Relaxed structures: Fm-3m Pd(111) on P4/mmm FePd(101)

2 cells of Pd(111) on 1 of FePd(101), with [10-1] along [010]; the film is strained by −2.0% and −3.7% in the plane and +3.0% along its normal. The learned potential PET-MAD placed the film on the substrate, for up to three pairs of terminations. DFT then relaxed up to 6 Å on each side of the interface, with the rest of the substrate held and the rest of the film rigid, and the same atoms of each slab alone.

The interface (Fe6Pd18), relaxed in r2SCAN+rVV10:
24
Lattice="2.6999 0 0 0 4.5977 0 0 0 38.4" pbc="T T F"
Fe 0 1.268 6.882
Pd 1.35 3.567 6.882
Pd 1.35 0.555 9.067
Fe 0 2.853 9.067
Pd 1.35 2.14 11.253
Fe 0 4.439 11.253
Pd 1.35 3.748 13.417
Fe 0 1.448 13.466
Pd 1.35 0.668 15.64
Fe 0 2.967 15.571
Pd 1.35 2.369 17.736
Fe 0 0.031 17.849
Pd 1.35 0.799 19.973
Pd 0 3.113 20.015
Pd 0.001 1.533 22.319
Pd 1.351 3.833 22.315
Pd 1.352 2.273 24.629
Pd 0.002 4.571 24.627
Pd 1.353 0.735 26.933
Pd 0.003 3.034 26.933
Pd 0.004 1.491 29.227
Pd 1.354 3.79 29.227
Pd 1.355 2.254 31.549
Pd 0.005 4.553 31.549

The strained slab of Fm-3m Pd(111) alone (Pd12), relaxed in r2SCAN+rVV10:
12
Lattice="2.6999 0 0 0 4.5977 0 0 0 25.6" pbc="T T F"
Pd 1.355 0.764 7.027
Pd 0.006 3.063 7.028
Pd 0.005 1.494 9.343
Pd 1.356 3.793 9.345
Pd 1.354 2.232 11.643
Pd 0.004 4.531 11.644
Pd 1.354 0.688 13.943
Pd 0.004 2.986 13.943
Pd 0.005 1.443 16.237
Pd 1.355 3.742 16.237
Pd 1.357 2.206 18.559
Pd 0.007 4.505 18.559
